Relaxed surfaces of GdYCu2O4 (P-3m1)

Miller indices refer to the conventional cell with roughly a = 3.6 Å, c = 11.4 Å. A slab's termination, or an adsorbate's site, needn't be the most stable one. Unless it was free, the lattice is the bulk crystal's, which may come from another functional.

A (10-10) slab (16 Cu, 8 Gd, 32 O and 8 Y atoms), relaxed in r2SCAN:
64
Lattice="7.1447 0 0 -3.5724 11.3323 0 0 0 26.7237" pbc="T T F"
Cu -1.786 8.459 7.841
Cu 1.787 8.459 7.841
O -1.785 10.255 7.767
O 1.787 10.255 7.767
O -1.786 6.661 7.876
O 1.786 6.661 7.876
Gd 0.001 11.113 8.711
Gd 3.573 11.113 8.711
Y 0 5.864 8.817
Y 3.573 5.864 8.817
O 1.786 1.042 9.682
O 5.359 1.042 9.682
Cu 1.786 2.838 9.79
Cu 5.359 2.838 9.79
O 1.786 4.64 9.776
O 5.359 4.64 9.776
Cu 0 8.495 10.829
Cu 3.573 8.495 10.829
O 0.001 10.306 10.797
O 3.573 10.306 10.797
O 0 6.681 10.859
O 3.572 6.681 10.859
Gd 1.787 0.104 11.794
Gd 5.359 0.104 11.794
Y 1.786 5.588 11.832
Y 5.359 5.588 11.832
O 0 1.047 12.895
O 3.572 1.047 12.895
Cu 0 2.845 12.898
Cu 3.572 2.845 12.898
O 0 4.647 12.879
O 3.572 4.647 12.879
O -1.786 6.686 13.844
O 1.786 6.686 13.844
Cu -1.786 8.487 13.826
Cu 1.786 8.487 13.826
O -1.786 10.286 13.829
O 1.786 10.286 13.829
Y 0 5.744 14.891
Y 3.572 5.744 14.891
Gd 0 11.229 14.929
Gd 3.572 11.229 14.929
O 1.785 1.027 15.926
O 5.358 1.027 15.926
Cu 1.786 2.837 15.894
Cu 5.358 2.837 15.894
O 1.786 4.651 15.864
O 5.358 4.651 15.864
O 0 6.693 16.948
O 3.572 6.693 16.948
Cu 0 8.494 16.934
Cu 3.572 8.494 16.934
O 0 10.29 17.042
O 3.572 10.29 17.042
Y 1.786 5.468 17.907
Y 5.358 5.468 17.907
Gd 1.785 0.22 18.013
Gd 5.357 0.22 18.013
O 0 4.671 18.848
O 3.572 4.671 18.848
Cu -0.001 2.873 18.883
Cu 3.572 2.873 18.883
O -0.001 1.077 18.957
O 3.571 1.077 18.957

A (10-11) slab (16 Cu, 8 Gd, 32 O and 8 Y atoms), relaxed in r2SCAN:
64
Lattice="7.1447 0 0 -1.7862 11.747 0 0 0 27.3181" pbc="T T F"
Gd 0.005 10.99 7.873
O 3.573 5.738 8.5
O -0.001 5.818 8.584
Cu -0.001 7.574 8.919
O -1.592 11.69 8.954
O 1.592 11.696 8.964
Cu 3.573 7.439 9.092
O 0.002 9.359 9.233
Y 1.789 4.794 9.327
Y 5.354 4.789 9.324
Cu 0.13 1.656 9.484
Cu 3.441 1.658 9.509
O 3.573 9.139 9.615
O -0.003 3.393 9.918
O 3.574 3.391 9.956
Gd 1.848 10.075 10.616
Gd 5.298 10.077 10.614
O 1.779 5.061 11.501
O 5.365 5.06 11.497
Cu 1.777 6.82 11.942
Cu 5.368 6.82 11.937
O 0 10.824 11.888
O 3.573 10.852 11.924
Y 0 3.748 12.168
Y 3.572 3.778 12.186
Cu 1.793 0.815 12.37
Cu 5.352 0.83 12.436
O 1.767 8.562 12.391
O 5.378 8.561 12.389
O 1.792 2.552 12.905
O 5.352 2.571 12.93
Gd -0.001 9.348 13.648
Gd 3.573 9.257 13.67
O 0.006 4.287 14.388
O 3.566 4.306 14.414
Cu 0.006 6.029 14.882
Cu 3.566 6.043 14.948
O 1.805 10.044 14.927
O 5.339 10.044 14.929
Y 1.787 3.081 15.132
Y 5.359 3.11 15.15
Cu 3.582 0.038 15.376
Cu 7.136 0.038 15.381
O -0.001 7.754 15.394
O 3.572 7.782 15.43
O -0.007 1.798 15.821
O 3.58 1.798 15.817
Gd 1.724 8.53 16.703
Gd 5.419 8.529 16.704
O 1.784 3.467 17.362
O 5.362 3.466 17.4
O -0.001 9.467 17.703
Cu 1.918 5.201 17.809
Cu 5.228 5.202 17.835
Y 0.004 2.07 17.994
Y 3.569 2.064 17.991
O 3.571 9.246 18.085
Cu -0.001 11.166 18.226
O 1.98 6.91 18.355
O 5.165 6.915 18.364
Cu 3.573 11.031 18.4
O 5.36 1.04 18.734
O 1.786 1.12 18.818
Gd 3.568 7.615 19.445
